Relaxed crystal structures

Lu8Bi7TeO32 (C2), relaxed in r2SCANh:
{"group": "C2", "cell": {"a": 14.717, "b": 10.778, "c": 10.361, "beta": 133.29}, "sites": [["Lu", "4c", 0.0022, 0, 0.2521], ["Lu", "4c", 0.0037, 0.5009, 0.7513], ["Lu", "4c", 0.2478, 0.2507, 0.5081], ["Lu", "4c", 0.2491, 0.7567, 0.9938], ["Bi", "2a", 0, 0.2322, 0], ["Bi", "2a", 0, 0.7613, 0], ["Bi", "2b", 0, 0.7679, 0.5], ["Bi", "4c", 0.2302, 0.5002, 0.2307], ["Bi", "4c", 0.2391, 0.5102, 0.7401], ["Te", "2b", 0, 0.2232, 0.5], ["O", "4c", 0.0918, 0.3421, 0.493], ["O", "4c", 0.0939, 0.1684, 0.7333], ["O", "4c", 0.0942, 0.8488, 0.9499], ["O", "4c", 0.1015, 0.8456, 0.4566], ["O", "4c", 0.1033, 0.3604, 0.9952], ["O", "4c", 0.107, 0.1512, 0.2449], ["O", "4c", 0.1067, 0.6422, 0.2185], ["O", "4c", 0.1065, 0.6493, 0.7163], ["O", "4c", 0.1299, 0.1025, 0.531], ["O", "4c", 0.1382, 0.1064, 0.022], ["O", "4c", 0.1416, 0.903, 0.7538], ["O", "4c", 0.149, 0.8972, 0.2607], ["O", "4c", 0.1504, 0.5955, 0.5061], ["O", "4c", 0.1534, 0.4011, 0.303], ["O", "4c", 0.1529, 0.6043, 0.0115], ["O", "4c", 0.1629, 0.4107, 0.8101]]}

Lu8Bi7TaO32 (C2), relaxed in r2SCANh:
{"group": "C2", "cell": {"a": 14.881, "b": 10.722, "c": 10.343, "beta": 133.93}, "sites": [["Lu", "4c", 0.0003, 0, 0.2541], ["Lu", "4c", 0.0007, 0.5029, 0.2507], ["Lu", "4c", 0.2479, 0.7532, 0.4922], ["Lu", "4c", 0.2486, 0.753, 0.9883], ["Bi", "2a", 0, 0.2338, 0], ["Bi", "2a", 0, 0.768, 0], ["Bi", "2b", 0, 0.2347, 0.5], ["Bi", "4c", 0.2341, 0.5006, 0.7332], ["Bi", "4c", 0.2344, 0.5021, 0.2323], ["Ta", "2b", 0, 0.7633, 0.5], ["O", "4c", 0.0923, 0.843, 0.4597], ["O", "4c", 0.0967, 0.6521, 0.7018], ["O", "4c", 0.0978, 0.1579, 0.243], ["O", "4c", 0.0993, 0.1583, 0.7433], ["O", "4c", 0.0988, 0.8475, 0.956], ["O", "4c", 0.1009, 0.3594, 0.9913], ["O", "4c", 0.1025, 0.3589, 0.4927], ["O", "4c", 0.1019, 0.6461, 0.2129], ["O", "4c", 0.1433, 0.1038, 0.5333], ["O", "4c", 0.143, 0.8994, 0.7539], ["O", "4c", 0.1429, 0.9002, 0.2556], ["O", "4c", 0.1446, 0.1044, 0.035], ["O", "4c", 0.1548, 0.6014, 0.5129], ["O", "4c", 0.1546, 0.6016, 0.0103], ["O", "4c", 0.1556, 0.4057, 0.8004], ["O", "4c", 0.1584, 0.4053, 0.3029]]}

LuBiO4 (P4212), relaxed in r2SCANh:
{"group": "P42_12", "cell": {"a": 7.595, "c": 5.198}, "sites": [["Lu", "2a", 0, 0, 0], ["Lu", "2c", 0, 0.5, 0.0175], ["Bi", "4f", 0.2682, 0.2682, 0.5], ["O", "8g", 0.0415, 0.2447, 0.2824], ["O", "8g", 0.0587, 0.7456, 0.7901]]}

Lu8Bi7TeO32 (C2), relaxed in HSE06:
{"group": "C2", "cell": {"a": 14.745, "b": 10.809, "c": 10.373, "beta": 133.27}, "sites": [["Lu", "4c", 0.002, 0, 0.2518], ["Lu", "4c", 0.0034, 0.5012, 0.7511], ["Lu", "4c", 0.2478, 0.2513, 0.5077], ["Lu", "4c", 0.249, 0.7571, 0.9936], ["Bi", "2a", 0, 0.2331, 0], ["Bi", "2a", 0, 0.7612, 0], ["Bi", "2b", 0, 0.7674, 0.5], ["Bi", "4c", 0.2308, 0.5009, 0.2309], ["Bi", "4c", 0.2394, 0.5101, 0.7408], ["Te", "2b", 0, 0.2231, 0.5], ["O", "4c", 0.0918, 0.3411, 0.4932], ["O", "4c", 0.0939, 0.1682, 0.7327], ["O", "4c", 0.0942, 0.8488, 0.9512], ["O", "4c", 0.1004, 0.845, 0.4559], ["O", "4c", 0.1029, 0.3602, 0.9952], ["O", "4c", 0.1052, 0.1529, 0.2433], ["O", "4c", 0.106, 0.6498, 0.7153], ["O", "4c", 0.107, 0.6433, 0.2179], ["O", "4c", 0.13, 0.1021, 0.5315], ["O", "4c", 0.1389, 0.1067, 0.0239], ["O", "4c", 0.1424, 0.9031, 0.7541], ["O", "4c", 0.1495, 0.8984, 0.261], ["O", "4c", 0.1514, 0.5949, 0.508], ["O", "4c", 0.153, 0.6038, 0.0119], ["O", "4c", 0.1544, 0.4026, 0.3031], ["O", "4c", 0.1627, 0.4114, 0.8091]]}

Lu8Bi7TaO32 (C2), relaxed in HSE06:
{"group": "C2", "cell": {"a": 14.915, "b": 10.751, "c": 10.35, "beta": 133.9}, "sites": [["Lu", "4c", 0.0005, 0, 0.2541], ["Lu", "4c", 0.0005, 0.5031, 0.2506], ["Lu", "4c", 0.2479, 0.7531, 0.4926], ["Lu", "4c", 0.2486, 0.7527, 0.9887], ["Bi", "2a", 0, 0.2348, 0], ["Bi", "2a", 0, 0.767, 0], ["Bi", "2b", 0, 0.2358, 0.5], ["Bi", "4c", 0.2352, 0.5003, 0.7343], ["Bi", "4c", 0.2353, 0.5017, 0.2336], ["Ta", "2b", 0, 0.763, 0.5], ["O", "4c", 0.0922, 0.8429, 0.4603], ["O", "4c", 0.0963, 0.6529, 0.7019], ["O", "4c", 0.0972, 0.1581, 0.2413], ["O", "4c", 0.0983, 0.1587, 0.7415], ["O", "4c", 0.0982, 0.8471, 0.9567], ["O", "4c", 0.101, 0.3585, 0.9914], ["O", "4c", 0.1015, 0.6468, 0.2127], ["O", "4c", 0.1023, 0.3582, 0.4926], ["O", "4c", 0.1441, 0.1036, 0.5342], ["O", "4c", 0.1436, 0.9004, 0.2564], ["O", "4c", 0.1436, 0.8998, 0.7547], ["O", "4c", 0.1454, 0.1042, 0.0358], ["O", "4c", 0.1551, 0.6009, 0.0124], ["O", "4c", 0.1552, 0.6007, 0.5145], ["O", "4c", 0.1559, 0.4063, 0.7997], ["O", "4c", 0.1583, 0.4058, 0.3018]]}

Lu8Bi7SiO32 (C2), relaxed in r2SCANh:
{"group": "C2", "cell": {"a": 14.776, "b": 10.722, "c": 10.261, "beta": 133.36}, "sites": [["Lu", "4c", 0.0005, 0, 0.7414], ["Lu", "4c", 0.0022, 0.5036, 0.2546], ["Lu", "4c", 0.2484, 0.7571, 0.9853], ["Lu", "4c", 0.2487, 0.7535, 0.4955], ["Bi", "2a", 0, 0.2357, 0], ["Bi", "2a", 0, 0.7712, 0], ["Bi", "2b", 0, 0.2361, 0.5], ["Bi", "4c", 0.2296, 0.5104, 0.2249], ["Bi", "4c", 0.2349, 0.504, 0.7313], ["Si", "2b", 0, 0.7466, 0.5], ["O", "4c", 0.0793, 0.8318, 0.4702], ["O", "4c", 0.0904, 0.6568, 0.6829], ["O", "4c", 0.0957, 0.1581, 0.2415], ["O", "4c", 0.0966, 0.3634, 0.985], ["O", "4c", 0.0988, 0.852, 0.9561], ["O", "4c", 0.1008, 0.1618, 0.7449], ["O", "4c", 0.1026, 0.3588, 0.4911], ["O", "4c", 0.1029, 0.6471, 0.2115], ["O", "4c", 0.1423, 0.8993, 0.2597], ["O", "4c", 0.1425, 0.1026, 0.5329], ["O", "4c", 0.1465, 0.1076, 0.037], ["O", "4c", 0.1499, 0.6079, 0.0009], ["O", "4c", 0.1549, 0.9109, 0.7769], ["O", "4c", 0.1558, 0.4087, 0.7987], ["O", "4c", 0.1628, 0.4044, 0.3037], ["O", "4c", 0.1639, 0.5938, 0.5088]]}

Lu8Bi7O28(AsO4) (C2), relaxed in r2SCANh:
{"group": "C2", "cell": {"a": 14.822, "b": 10.771, "c": 10.242, "beta": 133.41}, "sites": [["Lu", "4c", 0.0034, 0, 0.7467], ["Lu", "4c", 0.0046, 0.502, 0.2578], ["Lu", "4c", 0.249, 0.7493, 0.4997], ["Lu", "4c", 0.249, 0.7569, 0.9892], ["Bi", "2a", 0, 0.2388, 0], ["Bi", "2a", 0, 0.7591, 0], ["Bi", "2b", 0, 0.2382, 0.5], ["Bi", "4c", 0.2349, 0.5062, 0.2289], ["Bi", "4c", 0.2458, 0.4941, 0.7411], ["As", "2b", 0, 0.7517, 0.5], ["O", "4c", 0.0854, 0.8365, 0.4758], ["O", "4c", 0.0896, 0.6612, 0.6902], ["O", "4c", 0.0949, 0.1543, 0.2374], ["O", "4c", 0.0968, 0.3604, 0.9811], ["O", "4c", 0.1016, 0.161, 0.7436], ["O", "4c", 0.1052, 0.3534, 0.4901], ["O", "4c", 0.1048, 0.646, 0.2204], ["O", "4c", 0.1045, 0.8552, 0.9761], ["O", "4c", 0.1422, 0.0999, 0.5305], ["O", "4c", 0.1415, 0.8964, 0.2706], ["O", "4c", 0.1452, 0.6091, 0.0032], ["O", "4c", 0.1491, 0.1073, 0.0372], ["O", "4c", 0.1513, 0.4092, 0.79], ["O", "4c", 0.1586, 0.9131, 0.7924], ["O", "4c", 0.16, 0.4024, 0.2974], ["O", "4c", 0.1621, 0.5926, 0.5176]]}

Lu8Bi7VO32 (C2), relaxed in r2SCANh:
{"group": "C2", "cell": {"a": 14.807, "b": 10.756, "c": 10.266, "beta": 133.4}, "sites": [["Lu", "4c", 0.0026, 0, 0.7461], ["Lu", "4c", 0.0038, 0.5019, 0.2556], ["Lu", "4c", 0.2491, 0.7511, 0.4978], ["Lu", "4c", 0.249, 0.7571, 0.9889], ["Bi", "2a", 0, 0.2374, 0], ["Bi", "2a", 0, 0.7618, 0], ["Bi", "2b", 0, 0.2371, 0.5], ["Bi", "4c", 0.2345, 0.5068, 0.2286], ["Bi", "4c", 0.2422, 0.4977, 0.7377], ["V", "2b", 0, 0.7526, 0.5], ["O", "4c", 0.0848, 0.8368, 0.4712], ["O", "4c", 0.0919, 0.6594, 0.6918], ["O", "4c", 0.0958, 0.1555, 0.2391], ["O", "4c", 0.0968, 0.3607, 0.9823], ["O", "4c", 0.1015, 0.161, 0.7439], ["O", "4c", 0.1021, 0.8536, 0.9689], ["O", "4c", 0.1042, 0.3552, 0.49], ["O", "4c", 0.1046, 0.6466, 0.2185], ["O", "4c", 0.1419, 0.1009, 0.5308], ["O", "4c", 0.1422, 0.8976, 0.2666], ["O", "4c", 0.1465, 0.6084, 0.0034], ["O", "4c", 0.1479, 0.1073, 0.0368], ["O", "4c", 0.1525, 0.409, 0.7923], ["O", "4c", 0.1563, 0.9111, 0.7861], ["O", "4c", 0.1604, 0.5947, 0.5145], ["O", "4c", 0.1607, 0.4032, 0.2991]]}

Lu8Bi7NbO32 (C2), relaxed in r2SCANh:
{"group": "C2", "cell": {"a": 14.857, "b": 10.728, "c": 10.335, "beta": 133.78}, "sites": [["Lu", "4c", 0.0002, 0, 0.7461], ["Lu", "4c", 0.0008, 0.5028, 0.2508], ["Lu", "4c", 0.2481, 0.753, 0.4929], ["Lu", "4c", 0.2488, 0.7536, 0.9889], ["Bi", "2a", 0, 0.2339, 0], ["Bi", "2a", 0, 0.7663, 0], ["Bi", "2b", 0, 0.2352, 0.5], ["Bi", "4c", 0.2355, 0.5005, 0.7341], ["Bi", "4c", 0.2349, 0.5027, 0.2323], ["Nb", "2b", 0, 0.7599, 0.5], ["O", "4c", 0.0911, 0.8428, 0.461], ["O", "4c", 0.0973, 0.6526, 0.7045], ["O", "4c", 0.0982, 0.1575, 0.2428], ["O", "4c", 0.099, 0.8485, 0.9579], ["O", "4c", 0.0995, 0.1587, 0.7431], ["O", "4c", 0.1001, 0.3595, 0.9899], ["O", "4c", 0.1023, 0.6465, 0.2145], ["O", "4c", 0.1026, 0.3587, 0.4921], ["O", "4c", 0.1432, 0.1036, 0.5328], ["O", "4c", 0.1433, 0.9001, 0.2581], ["O", "4c", 0.1446, 0.1046, 0.0345], ["O", "4c", 0.1456, 0.9009, 0.76], ["O", "4c", 0.1535, 0.6022, 0.5134], ["O", "4c", 0.1531, 0.6029, 0.0103], ["O", "4c", 0.1554, 0.4061, 0.7994], ["O", "4c", 0.1592, 0.4055, 0.3034]]}

Lu8Bi7SbO32 (C2), relaxed in r2SCANh:
{"group": "C2", "cell": {"a": 14.87, "b": 10.719, "c": 10.367, "beta": 133.95}, "sites": [["Lu", "4c", 0.0005, 0, 0.7489], ["Lu", "4c", 0.0009, 0.4979, 0.7502], ["Lu", "4c", 0.2486, 0.2483, 0.5093], ["Lu", "4c", 0.249, 0.2487, 0.0067], ["Bi", "2a", 0, 0.2289, 0], ["Bi", "2a", 0, 0.7661, 0], ["Bi", "2b", 0, 0.7674, 0.5], ["Bi", "4c", 0.2314, 0.4988, 0.7321], ["Bi", "4c", 0.2317, 0.4986, 0.2326], ["Sb", "2b", 0, 0.2271, 0.5], ["O", "4c", 0.0941, 0.1614, 0.7346], ["O", "4c", 0.0967, 0.3494, 0.4964], ["O", "4c", 0.0967, 0.8423, 0.951], ["O", "4c", 0.0988, 0.1549, 0.2441], ["O", "4c", 0.0988, 0.842, 0.4533], ["O", "4c", 0.1018, 0.3561, 0.9946], ["O", "4c", 0.1024, 0.6412, 0.2116], ["O", "4c", 0.1021, 0.6423, 0.7105], ["O", "4c", 0.1385, 0.1012, 0.5339], ["O", "4c", 0.142, 0.1006, 0.0328], ["O", "4c", 0.1426, 0.8982, 0.7515], ["O", "4c", 0.1444, 0.8966, 0.2534], ["O", "4c", 0.1563, 0.5946, 0.5104], ["O", "4c", 0.157, 0.4011, 0.3048], ["O", "4c", 0.1566, 0.5974, 0.0127], ["O", "4c", 0.1606, 0.4047, 0.8108]]}
